Relaxed structures: Fm-3m NaF(100) on Pnma CaSc2O4(001)

3 cells of NaF(100) on 1 of CaSc2O4(001), with [011] along [010]; the film is strained by −2.3% and −2.3% in the plane and +1.0% along its normal. The learned potential PET-MAD placed the film on the substrate, for up to three pairs of terminations. DFT then relaxed up to 6 Å on each side of the interface, with the rest of the substrate held and the rest of the film rigid, and the same atoms of each slab alone.

The interface (8 Ca, 24 F, 24 Na, 32 O and 16 Sc atoms), relaxed in r2SCAN+rVV10:
104
Lattice="3.1395 0 0 0 9.4215 0 0 0 53.76" pbc="T T F"
O 2.358 0.22 7.292
O 0.786 6.764 7.873
Ca 2.357 2.308 8.048
Sc 0.788 8.822 8.204
O 0.786 4.053 8.403
Sc 2.356 5.635 8.35
O 0.786 1.339 9.398
O 2.355 8.338 9.822
O 2.356 5.462 10.342
Sc 2.356 0.749 10.745
Sc 0.787 4.044 10.753
Ca 0.785 7.195 11.137
O 2.355 2.816 11.431
O 0.786 0.238 11.956
O 0.785 4.907 12.644
O 2.355 7.46 13.127
Ca 0.785 2.409 13.343
Sc 0.785 8.754 13.797
Sc 2.355 5.465 13.854
O 2.355 0.754 14.198
O 2.355 3.539 14.782
O 0.785 5.883 15.304
O 0.785 8.667 15.887
Sc 0.785 3.957 16.231
Sc 2.355 0.668 16.288
Ca 2.355 7.013 16.742
O 0.785 1.962 16.959
O 2.355 4.515 17.441
O 2.355 9.226 18.196
O 0.785 6.673 18.679
Ca 2.355 2.302 18.895
Sc 2.355 5.378 19.349
Sc 0.785 8.667 19.406
O 0.785 3.956 19.75
O 0.785 1.172 20.333
O 2.355 8.25 20.856
O 2.355 5.465 21.439
Sc 2.355 0.754 21.783
Sc 0.785 4.043 21.84
Ca 0.785 7.119 22.294
O 2.355 2.749 22.51
O 0.785 0.196 22.993
O 0.785 4.985 23.652
O 2.355 7.516 24.209
Ca 0.784 2.387 24.453
Sc 2.355 5.475 24.839
Sc 0.785 8.736 24.925
O 2.356 0.681 25.381
O 2.354 3.592 25.713
O 0.785 5.996 26.224
Sc 0.784 4.024 27.222
O 0.786 8.676 27.31
Sc 2.356 0.788 27.45
Ca 2.355 6.919 27.653
O 0.786 2.026 27.75
O 2.353 4.761 28.261
F 2.36 0.531 29.724
F 2.362 6.965 30.034
Na 0.794 2.178 30.116
Na 0.793 5.07 30.185
Na 0.791 8.493 30.185
F 2.365 3.546 30.658
Na 2.368 6.83 32.511
F 0.797 8.441 32.463
F 0.798 5.31 32.631
Na 2.366 0.579 32.662
F 0.797 2.058 32.71
Na 2.368 3.681 32.738
Na 0.797 5.283 34.931
F 2.368 6.855 34.903
Na 0.797 8.397 34.922
F 2.367 0.532 34.952
Na 0.798 2.118 34.974
F 2.368 3.7 34.989
Na 2.369 0.554 37.257
F 0.799 2.124 37.257
Na 2.369 3.695 37.257
F 0.799 5.265 37.257
Na 2.369 6.835 37.257
F 0.799 8.405 37.257
F 2.369 0.554 39.553
Na 0.799 2.124 39.553
F 2.369 3.695 39.553
Na 0.799 5.265 39.553
F 2.369 6.835 39.553
Na 0.799 8.405 39.553
Na 2.369 0.554 41.849
F 0.799 2.124 41.849
Na 2.369 3.695 41.849
F 0.799 5.265 41.849
Na 2.369 6.835 41.849
F 0.799 8.405 41.849
F 2.377 0.558 44.153
Na 0.805 2.128 44.161
F 2.377 3.699 44.153
Na 0.805 5.268 44.161
F 2.377 6.839 44.153
Na 0.805 8.409 44.161
Na 2.37 0.552 46.451
F 0.801 2.123 46.492
Na 2.37 3.692 46.451
F 0.801 5.263 46.492
Na 2.37 6.833 46.451
F 0.801 8.404 46.492

The strained slab of Fm-3m NaF(100) alone (24 F and 24 Na atoms), relaxed in r2SCAN+rVV10:
48
Lattice="3.1395 0 0 0 9.4215 0 0 0 30.24" pbc="T T F"
F 2.373 0.54 7.043
F 2.373 3.68 7.042
F 2.374 6.822 7.043
Na 0.803 2.11 7.057
Na 0.803 5.25 7.059
Na 0.803 8.392 7.058
Na 2.372 0.543 9.362
F 0.803 2.113 9.363
Na 2.372 3.683 9.361
F 0.803 5.254 9.362
Na 2.372 6.824 9.356
F 0.803 8.394 9.364
F 2.373 0.545 11.671
Na 0.803 2.115 11.671
F 2.373 3.685 11.671
Na 0.803 5.255 11.672
F 2.373 6.825 11.671
Na 0.803 8.394 11.671
Na 2.373 0.546 13.979
F 0.803 2.116 13.979
Na 2.373 3.686 13.979
F 0.803 5.256 13.979
Na 2.373 6.827 13.979
F 0.803 8.397 13.979
F 2.373 0.546 16.275
Na 0.803 2.116 16.275
F 2.373 3.686 16.275
Na 0.803 5.256 16.275
F 2.373 6.827 16.275
Na 0.803 8.397 16.275
Na 2.373 0.546 18.571
F 0.803 2.116 18.571
Na 2.373 3.686 18.571
F 0.803 5.256 18.571
Na 2.373 6.827 18.571
F 0.803 8.397 18.571
F 2.381 0.549 20.875
Na 0.809 2.119 20.883
F 2.381 3.69 20.875
Na 0.809 5.26 20.883
F 2.381 6.83 20.875
Na 0.809 8.4 20.883
Na 2.374 0.543 23.173
F 0.805 2.114 23.214
Na 2.374 3.683 23.173
F 0.805 5.255 23.214
Na 2.374 6.824 23.173
F 0.805 8.395 23.214
